Relaxed crystal structures

Rb2B2Se7 (C2/c), relaxed in r2SCAN+rVV10:
{"group": "C2/c", "cell": {"a": 15.734, "b": 7.245, "c": 12.39, "beta": 121.11}, "sites": [["Rb", "8f", 0.1041, 0.2306, 0.0194], ["B", "8f", 0.1162, 0.2711, 0.3486], ["Se", "4e", 0, 0.454, 0.25], ["Se", "8f", 0.0816, 0.014, 0.2669], ["Se", "8f", 0.1303, 0.2921, 0.5218], ["Se", "8f", 0.228, 0.385, 0.3335]]}

Na2B2Se7 (C2/c), relaxed in r2SCAN+rVV10:
{"group": "C2/c", "cell": {"a": 14.855, "b": 6.668, "c": 11.782, "beta": 118.92}, "sites": [["Na", "8f", 0.1062, 0.2184, 0.0339], ["B", "8f", 0.1179, 0.2832, 0.3494], ["Se", "4e", 0, 0.4838, 0.25], ["Se", "8f", 0.0871, 1.0002, 0.2735], ["Se", "8f", 0.122, 0.3168, 0.5233], ["Se", "8f", 0.2383, 0.3927, 0.3309]]}

Ag2GaBSe4 (Pc), relaxed in r2SCAN+rVV10:
{"group": "Pn", "cell": {"a": 8.096, "b": 6.582, "c": 6.521, "beta": 89.2}, "sites": [["Ag", "2a", 0.625, 0.8177, 0.99], ["Ag", "2a", 0.3716, 0.648, 0.4626], ["Ga", "2a", 0.1338, 0.8077, -0.0332], ["B", "2a", 0.8802, 0.6881, 0.464], ["Se", "2a", 0.0918, 0.8116, 0.339], ["Se", "2a", 0.8904, 0.7099, 0.7833], ["Se", "2a", 0.1649, 0.1669, 0.8793], ["Se", "2a", 0.372, 0.6107, 0.8645]]}

AgGeBSe4 (I-4), relaxed in r2SCAN+rVV10:
{"group": "I-4", "cell": {"a": 5.838, "c": 9.416}, "sites": [["Ag", "2c", 0, 0.5, 0.25], ["B", "2b", 0, 0, 0.5], ["Ge", "2d", 0, 0.5, 0.75], ["Se", "8g", 0.2947, 0.2622, 0.1018]]}

AgSnBSe4 (I-4), relaxed in r2SCAN+rVV10:
{"group": "I-4", "cell": {"a": 5.954, "c": 9.794}, "sites": [["Ag", "2c", 0, 0.5, 0.25], ["B", "2b", 0, 0, 0.5], ["Sn", "2d", 0, 0.5, 0.75], ["Se", "8g", 0.2858, 0.2789, 0.0976]]}

AgSnBSe4 (Pc), relaxed in r2SCAN+rVV10:
{"group": "Pn", "cell": {"a": 8.182, "b": 6.525, "c": 6.359, "beta": 89.22}, "sites": [["Ag", "2a", 0.625, 0.8197, 0.98], ["Sn", "2a", 0.1307, 0.8118, 0.9746], ["B", "2a", 0.8808, 0.6789, 0.4749], ["Se", "2a", 0.1042, 0.7902, 0.3805], ["Se", "2a", 0.882, 0.647, 0.8011], ["Se", "2a", 0.1592, 0.1952, 0.8874], ["Se", "2a", 0.3773, 0.6087, 0.8327]]}

AgGeBSe4 (Pc), relaxed in r2SCAN+rVV10:
{"group": "Pn", "cell": {"a": 8.032, "b": 6.323, "c": 6.207, "beta": 89.41}, "sites": [["Ag", "2a", 0.625, 0.8286, 0.98], ["Ge", "2a", 0.1282, 0.8111, 0.9752], ["B", "2a", 0.8786, 0.6805, 0.4754], ["Se", "2a", 0.1076, 0.7752, 0.3621], ["Se", "2a", 0.8917, 0.6537, 0.8111], ["Se", "2a", 0.1536, 0.181, 0.8954], ["Se", "2a", 0.3636, 0.6215, 0.8403]]}

HgInBSe4 (I-4), relaxed in r2SCAN:
{"group": "I-4", "cell": {"a": 5.997, "c": 10.068}, "sites": [["Hg", "2c", 0, 0.5, 0.25], ["B", "2b", 0, 0, 0.5], ["In", "2d", 0, 0.5, 0.75], ["Se", "8g", 0.2874, 0.2794, 0.0957]]}

HgGaBSe4 (I-4), relaxed in r2SCAN:
{"group": "I-4", "cell": {"a": 5.838, "c": 9.818}, "sites": [["Hg", "2c", 0, 0.5, 0.25], ["B", "2b", 0, 0, 0.5], ["Ga", "2d", 0, 0.5, 0.75], ["Se", "8g", 0.2964, 0.2619, 0.1003]]}

HgGaBSe4 (I-4), relaxed in r2SCAN+rVV10:
{"group": "I-4", "cell": {"a": 5.793, "c": 9.778}, "sites": [["Hg", "2c", 0, 0.5, 0.25], ["B", "2b", 0, 0, 0.5], ["Ga", "2d", 0, 0.5, 0.75], ["Se", "8g", 0.2938, 0.2599, 0.0993]]}

HgGaBSe4 (Pc), relaxed in r2SCAN+rVV10:
{"group": "Pn", "cell": {"a": 7.987, "b": 6.452, "c": 6.266, "beta": 89.68}, "sites": [["Hg", "2a", 0.625, 0.8167, 0.98], ["Ga", "2a", 0.1326, 0.8081, 0.9741], ["B", "2a", 0.8821, 0.6825, 0.4718], ["Se", "2a", 0.1101, 0.7864, 0.3616], ["Se", "2a", 0.8956, 0.6477, 0.8021], ["Se", "2a", 0.1558, 0.1762, 0.8984], ["Se", "2a", 0.3645, 0.6098, 0.8296]]}

HgGaBSe4 (I-4), relaxed in r2SCAN+rVV10:
{"group": "I-4", "cell": {"a": 5.561, "c": 10.072}, "sites": [["Hg", "2a", 0, 0, 0], ["B", "2b", 0, 0, 0.5], ["Ga", "2d", 0, 0.5, 0.75], ["Se", "8g", 0.2814, 0.3096, 0.1294]]}

HgGaBSe4 (Pc), relaxed in r2SCAN+rVV10:
{"group": "Pn", "cell": {"a": 7.746, "b": 6.412, "c": 6.28, "beta": 89.68}, "sites": [["Hg", "2a", 0.372, 0.6553, 0.46], ["Ga", "2a", 0.1264, 0.8183, 0.9521], ["B", "2a", 0.8743, 0.685, 0.4531], ["Se", "2a", 0.0842, 0.8491, 0.3378], ["Se", "2a", 0.8578, 0.7255, 0.7824], ["Se", "2a", 0.1659, 0.1713, 0.8118], ["Se", "2a", 0.3918, 0.6282, 0.8797]]}
